Relaxed structures: LaScO3/Ba0.5Sr0.5TiO3 on Ba0.5Sr0.5TiO3(001)

Each layer is strained to the substrate's lattice, and an alloy is one ordered cell. In a superlattice, the layers' middles were held while the interfaces relaxed.

Bulk LaScO3, strained in its (001) plane, started from a⁻a⁻c⁻ tilts (LaScO3), relaxed in r2SCAN:
{"group": "C2/c", "cell": {"a": 9.882, "b": 5.586, "c": 5.586, "beta": 123.32}, "sites": [["La", "4e", 0, 0.2523, 0.75], ["O", "4e", 0, 0.3233, 0.25], ["O", "8f", 0.2139, 0.0583, 0.1561], ["Sc", "4d", 0.25, 0.25, 0.5]]}
